Relaxed structures: Mn3P

Films of Mn3P with (001) faces were cut to different thicknesses. Each has the bulk's composition, and bare surfaces. The in-plane lattice was held at the bulk's, and all atoms relaxed.

Mn3P (Cmcm), spin-polarized, not the ground state, relaxed in r2SCAN:
{"group": "Cmcm", "cell": {"a": 3.533, "b": 16.254, "c": 3.614}, "sites": [["Mn", "4c", 0, 0.0607, 0.25], ["Mn", "4c", 0, 0.3045, 0.75], ["Mn", "4c", 0, 0.4398, 0.25], ["P", "4c", 0, 0.1573, 0.75]]}

The (001) surface of Mn3P (Cmcm), 3.4 Å film, spin-polarized, not the ground state, relaxed in r2SCAN:
8
Lattice="8.3702 0.041 0 -0.8411 3.6162 0 0 0 14.7186" pbc="T T F"
Mn 0.544 2.032 6.356
P 2.579 0.6 6.472
Mn 6.547 3.429 6.455
Mn 4.832 1.124 6.88
Mn 2.697 2.533 7.838
P 4.95 3.057 8.247
Mn 0.982 0.228 8.264
Mn 6.985 1.625 8.362

The (001) surface of Mn3P (Cmcm), 3.4 Å film, spin-polarized, not the ground state, relaxed in PBEsol:
8
Lattice="7.5953 -0.0002 0 -0.7798 3.3525 0 0 0 14.7186" pbc="T T F"
P 2.332 0.542 6.305
Mn 0.47 1.876 6.335
Mn 5.862 3.13 6.497
Mn 4.413 1.026 6.953
Mn 2.403 2.326 7.766
Mn 0.954 0.222 8.221
Mn 6.345 1.476 8.383
P 4.483 2.81 8.414

The (001) surface of Mn3P (Cmcm), 5.2 Å film, spin-polarized, not the ground state, relaxed in r2SCAN:
12
Lattice="8.3702 0.041 0 -0.8411 3.6162 0 0 0 16.4372" pbc="T T F"
Mn 0.632 2.053 6.287
Mn 6.506 3.419 6.311
P 2.557 0.595 6.465
Mn 4.808 1.118 6.814
Mn 0.919 0.214 8.219
Mn 7.023 1.634 8.219
Mn 2.637 2.519 8.219
P 4.984 3.065 8.219
Mn 4.808 1.118 9.623
P 2.557 0.595 9.972
Mn 6.506 3.419 10.126
Mn 0.632 2.053 10.15

The (001) surface of Mn3P (Cmcm), 5.2 Å film, spin-polarized, not the ground state, relaxed in PBEsol (doubtful):
12
Lattice="7.5953 -0.0002 0 -0.7798 3.3525 0 0 0 16.4372" pbc="T T F"
Mn 5.931 3.147 6.371
P 2.283 0.531 6.487
Mn 0.437 1.869 6.529
Mn 4.434 1.031 6.822
Mn 0.794 0.185 8.219
Mn 6.444 1.499 8.219
Mn 2.362 2.316 8.219
P 4.574 2.831 8.219
Mn 4.434 1.031 9.615
Mn 0.437 1.869 9.908
P 2.283 0.531 9.95
Mn 5.931 3.147 10.066

The (001) surface of Mn3P (Cmcm), 6.9 Å film, spin-polarized, not the ground state, relaxed in r2SCAN:
16
Lattice="8.3702 0.041 0 -0.8411 3.6162 0 0 0 18.1557" pbc="T T F"
Mn 0.66 2.059 6.233
Mn 6.497 3.417 6.241
P 2.571 0.598 6.422
Mn 4.77 1.11 6.888
Mn 0.931 0.217 8.142
Mn 7.046 1.639 8.101
P 5.02 3.074 8.225
Mn 2.656 2.524 8.274
P 2.509 0.584 9.931
Mn 4.873 1.133 9.882
Mn 6.598 3.441 10.014
Mn 0.483 2.018 10.055
Mn 2.759 2.548 11.268
P 4.958 3.059 11.734
Mn 1.032 0.24 11.915
Mn 6.869 1.598 11.922

The (001) surface of Mn3P (Cmcm), 6.9 Å film, spin-polarized, not the ground state, relaxed in PBEsol (doubtful):
16
Lattice="7.5953 -0.0002 0 -0.7798 3.3525 0 0 0 18.1557" pbc="T T F"
Mn 5.835 3.124 6.316
Mn 0.449 1.871 6.443
P 2.292 0.533 6.52
Mn 4.4 1.024 6.96
Mn 6.485 1.508 8.149
Mn 0.748 0.174 8.169
Mn 2.385 2.322 8.242
P 4.591 2.835 8.316
P 2.224 0.517 9.84
Mn 4.431 1.031 9.914
Mn 0.331 1.844 10.007
Mn 6.067 3.178 9.987
Mn 2.415 2.329 11.196
P 4.524 2.819 11.636
Mn 6.367 1.481 11.713
Mn 0.98 0.228 11.84

The (001) surface of Mn3P (Cmcm), 8.6 Å film, spin-polarized, not the ground state, relaxed in r2SCAN:
20
Lattice="8.3702 0.041 0 -0.8411 3.6162 0 0 0 19.8743" pbc="T T F"
Mn 0.641 2.055 6.186
Mn 6.464 3.41 6.242
P 2.573 0.598 6.383
Mn 4.765 1.108 6.899
Mn 0.94 0.219 8.089
Mn 7.031 1.635 8.094
Mn 2.668 2.527 8.19
P 5.006 3.07 8.227
P 2.506 0.583 9.937
Mn 4.832 1.124 9.937
Mn 0.538 2.031 9.937
Mn 6.632 3.449 9.937
P 5.006 3.07 11.648
Mn 2.668 2.527 11.684
Mn 0.94 0.219 11.785
Mn 7.031 1.635 11.781
Mn 4.765 1.108 12.976
P 2.573 0.598 13.492
Mn 6.464 3.41 13.633
Mn 0.641 2.055 13.688

The (001) surface of Mn3P (Cmcm), 8.6 Å film, spin-polarized, not the ground state, relaxed in PBEsol (doubtful):
20
Lattice="7.5953 -0.0002 0 -0.7798 3.3525 0 0 0 19.8743" pbc="T T F"
Mn 5.866 3.131 6.326
P 2.312 0.538 6.518
Mn 0.471 1.877 6.456
Mn 4.419 1.028 6.942
Mn 6.482 1.508 8.144
Mn 0.777 0.181 8.163
Mn 2.376 2.32 8.254
P 4.569 2.83 8.304
P 2.231 0.519 9.937
Mn 4.405 1.025 9.937
Mn 0.384 1.856 9.937
Mn 6.04 3.172 9.937
Mn 2.376 2.32 11.62
P 4.569 2.83 11.57
Mn 0.777 0.181 11.711
Mn 6.482 1.508 11.731
Mn 4.419 1.028 12.932
P 2.312 0.538 13.356
Mn 0.471 1.877 13.418
Mn 5.866 3.131 13.548
